Relaxed surfaces of TbPtMg (P-62m)

Miller indices refer to the conventional cell with roughly a = 7.3 Å, c = 4.1 Å. A slab's termination, or an adsorbate's site, needn't be the most stable one. Unless it was free, the lattice is the bulk crystal's, which may come from another functional.

A (11-20) slab (6 Mg, 6 Pt and 6 Tb atoms), relaxed in RPBE with the first 9 atoms held:
18
Lattice="4.141 0 0 0 12.9457 0 0 0 21.8698" pbc="T T F"
Mg 2.07 1.615 6.422
Mg 2.07 11.33 6.422
Pt 0 0 7.393
Pt 2.07 4.272 7.563
Pt 2.07 8.674 7.563
Tb 0 6.473 8.037
Tb 0 2.648 8.886
Tb 0 10.298 8.886
Mg 2.07 0 9.193
Mg 2.07 4.881 10.181
Mg 2.07 8.065 10.181
Pt 2.07 2.144 11.12
Pt 0 6.473 11.135
Pt 2.07 10.801 11.12
Tb 0 0 11.765
Tb 0 3.668 12.433
Tb 0 9.278 12.433
Mg 2.07 6.473 12.917

A (11-20) slab with C added as an adsorbate (1 C, 12 Mg, 12 Pt and 12 Tb atoms), relaxed in RPBE with the first 18 atoms held:
37
Lattice="8.2819 0 0 0 12.9457 0 0 0 21.8698" pbc="T T F"
Mg 2.07 1.615 6.422
Mg 6.211 1.615 6.422
Mg 2.07 11.33 6.422
Mg 6.211 11.33 6.422
Pt 0 0 7.393
Pt 4.141 0 7.393
Pt 2.07 4.272 7.563
Pt 6.211 4.272 7.563
Pt 2.07 8.674 7.563
Pt 6.211 8.674 7.563
Tb 0 6.473 8.037
Tb 4.141 6.473 8.037
Tb 0 2.648 8.886
Tb 4.141 2.648 8.886
Tb 0 10.298 8.886
Tb 4.141 10.298 8.886
Mg 2.07 0 9.193
Mg 6.211 0 9.193
Mg 6.211 4.932 10.151
Mg 2.07 8.051 10.181
Mg 6.211 8.126 10.165
Mg 2.07 4.903 10.262
Pt 6.211 2.119 11.047
Pt 2.07 2.092 11.14
Pt 4.202 6.6 11.108
Pt 8.221 6.6 11.108
Pt 2.07 10.779 11.093
Pt 6.211 10.818 11.116
Tb 0.023 0.073 11.697
Tb 4.118 0.073 11.697
C 2.07 3.822 12.325
Tb 0.02 9.286 12.416
Tb 4.121 9.286 12.416
Tb 4.32 3.837 12.572
Tb 8.103 3.837 12.572
Mg 2.07 6.202 12.826
Mg 6.211 6.628 12.962

A (11-20) slab with C added as an adsorbate (1 C, 12 Mg, 12 Pt and 12 Tb atoms), relaxed in RPBE with the first 18 atoms held:
37
Lattice="8.2819 0 0 0 12.9457 0 0 0 21.8698" pbc="T T F"
Mg 2.07 1.615 6.422
Mg 6.211 1.615 6.422
Mg 2.07 11.33 6.422
Mg 6.211 11.33 6.422
Pt 0 0 7.393
Pt 4.141 0 7.393
Pt 2.07 4.272 7.563
Pt 6.211 4.272 7.563
Pt 2.07 8.674 7.563
Pt 6.211 8.674 7.563
Tb 0 6.473 8.037
Tb 4.141 6.473 8.037
Tb 0 2.648 8.886
Tb 4.141 2.648 8.886
Tb 0 10.298 8.886
Tb 4.141 10.298 8.886
Mg 2.07 0 9.193
Mg 6.211 0 9.193
Mg 6.211 4.845 10.185
Mg 2.07 4.897 10.171
Mg 2.07 8.048 10.171
Mg 6.211 8.101 10.185
Pt 2.07 2.221 11.093
Pt 4.152 6.473 11.113
Pt 8.271 6.473 11.113
Pt 2.07 10.725 11.093
Pt 6.211 2.087 11.226
Pt 6.211 10.859 11.226
C 6.211 0 11.482
Tb 0.255 0 11.903
Tb 3.886 0 11.903
Tb 4.177 3.684 12.414
Tb 8.246 3.684 12.414
Tb 4.177 9.261 12.414
Tb 8.246 9.261 12.414
Mg 2.07 6.473 12.865
Mg 6.211 6.473 12.91
